Relaxed structures: Fm-3m NaCl(110) on P63/mmc InSe(0001)

6 cells of NaCl(110) on 10 of InSe(0001), with [1-1-2] along [1-100]; the film is strained by +4.7% and +2.5% in the plane and −2.5% along its normal. The learned potential PET-MAD placed the film on the substrate, for up to three pairs of terminations. DFT then relaxed up to 6 Å on each side of the interface, with the rest of the substrate held and the rest of the film rigid, and the same atoms of each slab alone.

The interface (60 Cl, 60 In, 60 Na and 60 Se atoms), relaxed in r2SCAN+rVV10:
240
Lattice="0 6.9726 0 -20.1282 0 0 0 0 56" pbc="T T F"
Se -20.122 2.33 6.767
Se -16.096 2.33 6.767
Se -12.07 2.33 6.767
Se -8.045 2.33 6.767
Se -4.019 2.33 6.767
Se -18.109 5.816 6.767
Se -14.083 5.816 6.767
Se -10.058 5.816 6.767
Se -6.032 5.816 6.767
Se -2.006 5.816 6.767
In -18.11 1.17 8.037
In -14.084 1.17 8.037
In -10.058 1.17 8.037
In -6.033 1.17 8.037
In -2.007 1.17 8.037
In -20.122 4.656 8.037
In -16.097 4.656 8.037
In -12.071 4.656 8.037
In -8.045 4.656 8.037
In -4.02 4.656 8.037
In -18.115 1.162 10.835
In -14.09 1.162 10.835
In -10.064 1.162 10.835
In -6.038 1.162 10.835
In -2.013 1.162 10.835
In -16.102 4.648 10.835
In -12.077 4.648 10.835
In -8.051 4.648 10.835
In -4.026 4.648 10.835
In 0 4.648 10.835
Se -16.102 2.324 12.102
Se -12.077 2.324 12.102
Se -8.051 2.324 12.102
Se -4.026 2.324 12.102
Se 0 2.324 12.102
Se -18.115 5.81 12.102
Se -14.09 5.81 12.102
Se -10.064 5.81 12.102
Se -6.038 5.81 12.102
Se -2.013 5.81 12.102
Se -18.115 1.162 15.231
Se -14.09 1.162 15.231
Se -10.064 1.162 15.231
Se -6.038 1.162 15.231
Se -2.013 1.162 15.231
Se -16.102 4.648 15.231
Se -12.077 4.648 15.231
Se -8.051 4.648 15.231
Se -4.026 4.648 15.231
Se 0 4.648 15.231
In -16.102 2.324 16.499
In -12.077 2.324 16.499
In -8.051 2.324 16.499
In -4.026 2.324 16.499
In 0 2.324 16.499
In -18.115 5.81 16.499
In -14.09 5.81 16.499
In -10.064 5.81 16.499
In -6.038 5.81 16.499
In -2.013 5.81 16.499
In -16.102 2.324 19.29
In -12.077 2.324 19.29
In -8.051 2.324 19.29
In -4.026 2.324 19.29
In 0 2.324 19.29
In -18.115 5.81 19.29
In -14.09 5.81 19.29
In -10.064 5.81 19.29
In -6.038 5.81 19.29
In -2.013 5.81 19.29
Se -18.115 1.162 20.557
Se -14.09 1.162 20.557
Se -10.064 1.162 20.557
Se -6.038 1.162 20.557
Se -2.013 1.162 20.557
Se -16.102 4.648 20.557
Se -12.077 4.648 20.557
Se -8.051 4.648 20.557
Se -4.026 4.648 20.557
Se 0 4.648 20.557
Se -16.102 2.324 23.686
Se -12.077 2.324 23.686
Se -8.051 2.324 23.686
Se -4.026 2.324 23.686
Se 0 2.324 23.686
Se -18.115 5.81 23.686
Se -14.09 5.81 23.686
Se -10.064 5.81 23.686
Se -6.038 5.81 23.686
Se -2.013 5.81 23.686
In -14.094 1.165 24.944
In -6.041 1.165 24.929
In -2.015 1.163 24.944
In -8.058 4.649 24.93
In -0.003 4.654 24.928
In -18.111 1.161 24.969
In -10.059 1.159 24.973
In -16.102 4.648 24.973
In -12.076 4.647 24.965
In -4.016 4.643 24.956
In -14.074 1.148 27.727
In -6.034 1.147 27.689
In -2.007 1.179 27.722
In -8.04 4.623 27.697
In -4.017 4.637 27.747
In -20.125 4.673 27.687
In -10.062 1.148 27.781
In -18.134 1.175 27.775
In -12.09 4.624 27.764
In -16.105 4.672 27.787
Se -6.039 5.798 28.939
Se -16.093 2.323 29.039
Se -12.077 2.293 29.024
Se -8.013 2.324 28.997
Se -4.046 2.292 28.992
Se -0.022 2.381 28.976
Se -18.155 5.807 29.024
Se -14.075 5.825 29.039
Se -10.049 5.769 29.02
Se -2 5.834 28.994
Cl -9.681 1.421 32.028
Cl -12.996 3.793 32.021
Cl -16.285 6.066 32.02
Cl -19.629 1.324 32.107
Na -14.666 1.439 32.111
Na -17.975 3.717 32.135
Cl -2.871 3.755 32.052
Na -11.294 6.077 32.121
Na -4.568 1.447 32.169
Na -7.963 3.745 32.158
Na -1.222 6.043 32.152
Cl -6.287 6.111 32.2
Na -17.955 0.216 33.892
Cl -12.979 0.279 33.898
Na -7.992 0.294 33.907
Cl -2.891 0.262 33.922
Cl -16.311 2.58 33.921
Na -11.325 2.601 33.853
Cl -6.268 2.601 33.922
Na -1.203 2.562 33.871
Cl -19.655 4.871 33.912
Na -14.641 4.921 33.87
Cl -9.639 4.91 33.919
Na -4.563 4.908 33.902
Cl -19.666 1.409 35.871
Na -14.638 1.426 35.875
Cl -9.627 1.436 35.861
Na -4.584 1.418 35.881
Na -17.997 3.732 35.881
Cl -2.894 3.741 35.86
Cl -12.97 3.753 35.857
Na -7.934 3.765 35.881
Cl -16.312 6.063 35.864
Na -11.299 6.078 35.872
Cl -6.261 6.078 35.891
Na -1.213 6.07 35.876
Na -17.997 0.261 37.786
Cl -12.965 0.261 37.786
Na -7.933 0.261 37.786
Cl -2.901 0.261 37.786
Cl -16.32 2.585 37.786
Na -11.288 2.585 37.786
Cl -6.256 2.585 37.786
Na -1.224 2.585 37.786
Cl -19.674 4.909 37.786
Na -14.643 4.909 37.786
Cl -9.611 4.909 37.786
Na -4.578 4.909 37.786
Cl -19.674 1.423 39.699
Na -14.643 1.423 39.699
Cl -9.611 1.423 39.699
Na -4.578 1.423 39.699
Na -17.997 3.747 39.699
Cl -12.965 3.747 39.699
Na -7.933 3.747 39.699
Cl -2.901 3.747 39.699
Cl -16.32 6.072 39.699
Na -11.288 6.072 39.699
Cl -6.256 6.072 39.699
Na -1.224 6.072 39.699
Na -17.997 0.261 41.611
Cl -12.965 0.261 41.611
Na -7.933 0.261 41.611
Cl -2.901 0.261 41.611
Cl -16.32 2.585 41.611
Na -11.288 2.585 41.611
Cl -6.256 2.585 41.611
Na -1.224 2.585 41.611
Cl -19.674 4.909 41.611
Na -14.643 4.909 41.611
Cl -9.611 4.909 41.611
Na -4.578 4.909 41.611
Cl -19.674 1.423 43.524
Na -14.643 1.423 43.524
Cl -9.611 1.423 43.524
Na -4.578 1.423 43.524
Na -17.997 3.747 43.524
Cl -12.965 3.747 43.524
Na -7.933 3.747 43.524
Cl -2.901 3.747 43.524
Cl -16.32 6.072 43.524
Na -11.288 6.072 43.524
Cl -6.256 6.072 43.524
Na -1.224 6.072 43.524
Na -18.001 0.261 45.404
Cl -12.965 0.262 45.448
Na -7.937 0.261 45.404
Cl -2.901 0.262 45.448
Cl -16.32 2.587 45.448
Na -11.292 2.585 45.404
Cl -6.255 2.587 45.448
Na -1.228 2.585 45.404
Cl -19.674 4.911 45.448
Na -14.647 4.909 45.404
Cl -9.61 4.911 45.448
Na -4.583 4.909 45.404
Cl -19.675 1.425 47.345
Cl -9.611 1.425 47.345
Cl -12.966 3.75 47.345
Cl -2.902 3.75 47.345
Cl -16.32 6.074 47.345
Cl -6.256 6.074 47.345
Na -14.638 1.428 47.43
Na -4.574 1.428 47.43
Na -17.992 3.752 47.43
Na -7.928 3.752 47.43
Na -11.283 6.077 47.43
Na -1.219 6.077 47.43
Na -17.998 0.267 49.077
Na -7.934 0.267 49.077
Na -11.289 2.591 49.077
Na -1.224 2.591 49.077
Na -14.643 4.915 49.077
Na -4.579 4.915 49.077
Cl -12.964 0.262 49.263
Cl -2.9 0.262 49.263
Cl -16.319 2.586 49.263
Cl -6.255 2.586 49.263
Cl -19.673 4.91 49.263
Cl -9.609 4.91 49.263

The strained slab of Fm-3m NaCl(110) alone (60 Cl and 60 Na atoms), relaxed in r2SCAN+rVV10:
120
Lattice="0 6.9726 0 -20.1282 0 0 0 0 30.24" pbc="T T F"
Cl -19.676 1.419 6.507
Cl -9.607 1.421 6.508
Cl -12.959 3.747 6.508
Cl -2.899 3.747 6.509
Cl -16.316 6.07 6.507
Cl -6.252 6.07 6.508
Na -14.641 1.426 6.692
Na -4.577 1.429 6.696
Na -18.003 3.748 6.693
Na -7.934 3.748 6.695
Na -11.284 6.08 6.693
Na -1.23 6.069 6.695
Na -17.989 0.258 8.337
Na -7.934 0.265 8.34
Na -11.287 2.586 8.338
Na -1.22 2.586 8.337
Na -14.634 4.914 8.338
Na -4.573 4.911 8.343
Cl -12.964 0.264 8.431
Cl -2.902 0.266 8.435
Cl -16.321 2.588 8.429
Cl -6.255 2.588 8.434
Cl -19.677 4.91 8.433
Cl -9.609 4.911 8.433
Cl -19.67 1.423 10.333
Cl -9.604 1.422 10.334
Cl -12.963 3.749 10.334
Cl -2.899 3.749 10.333
Cl -16.317 6.073 10.332
Cl -6.254 6.074 10.332
Na -14.642 1.424 10.374
Na -4.577 1.426 10.379
Na -17.997 3.745 10.376
Na -7.925 3.758 10.377
Na -11.285 6.076 10.377
Na -1.217 6.081 10.378
Na -17.993 0.263 12.255
Cl -12.961 0.263 12.255
Na -7.929 0.263 12.255
Cl -2.897 0.263 12.255
Cl -16.316 2.587 12.255
Na -11.284 2.587 12.255
Cl -6.252 2.587 12.255
Na -1.219 2.587 12.255
Cl -19.67 4.911 12.255
Na -14.638 4.911 12.255
Cl -9.606 4.911 12.255
Na -4.574 4.911 12.255
Cl -19.67 1.425 14.168
Na -14.638 1.425 14.168
Cl -9.606 1.425 14.168
Na -4.574 1.425 14.168
Na -17.993 3.749 14.168
Cl -12.961 3.749 14.168
Na -7.929 3.749 14.168
Cl -2.897 3.749 14.168
Cl -16.316 6.073 14.168
Na -11.284 6.073 14.168
Cl -6.252 6.073 14.168
Na -1.219 6.073 14.168
Na -17.993 0.263 16.081
Cl -12.961 0.263 16.081
Na -7.929 0.263 16.081
Cl -2.897 0.263 16.081
Cl -16.316 2.587 16.081
Na -11.284 2.587 16.081
Cl -6.252 2.587 16.081
Na -1.219 2.587 16.081
Cl -19.67 4.911 16.081
Na -14.638 4.911 16.081
Cl -9.606 4.911 16.081
Na -4.574 4.911 16.081
Cl -19.67 1.425 17.994
Na -14.638 1.425 17.994
Cl -9.606 1.425 17.994
Na -4.574 1.425 17.994
Na -17.993 3.749 17.994
Cl -12.961 3.749 17.994
Na -7.929 3.749 17.994
Cl -2.897 3.749 17.994
Cl -16.316 6.073 17.994
Na -11.284 6.073 17.994
Cl -6.252 6.073 17.994
Na -1.219 6.073 17.994
Na -17.997 0.263 19.874
Cl -12.961 0.264 19.918
Na -7.933 0.263 19.874
Cl -2.897 0.264 19.918
Cl -16.315 2.588 19.918
Na -11.288 2.587 19.874
Cl -6.251 2.588 19.918
Na -1.224 2.587 19.874
Cl -19.67 4.912 19.918
Na -14.642 4.911 19.874
Cl -9.606 4.912 19.918
Na -4.578 4.911 19.874
Cl -19.671 1.427 21.814
Cl -9.607 1.427 21.814
Cl -12.961 3.751 21.814
Cl -2.897 3.751 21.814
Cl -16.316 6.075 21.814
Cl -6.252 6.075 21.814
Na -14.633 1.43 21.9
Na -4.569 1.43 21.9
Na -17.988 3.754 21.9
Na -7.924 3.754 21.9
Na -11.279 6.078 21.9
Na -1.215 6.078 21.9
Na -17.994 0.268 23.546
Na -7.929 0.268 23.546
Na -11.284 2.592 23.546
Na -1.22 2.592 23.546
Na -14.639 4.917 23.546
Na -4.575 4.917 23.546
Cl -12.96 0.263 23.733
Cl -2.896 0.263 23.733
Cl -16.314 2.587 23.733
Cl -6.25 2.587 23.733
Cl -19.669 4.912 23.733
Cl -9.605 4.912 23.733
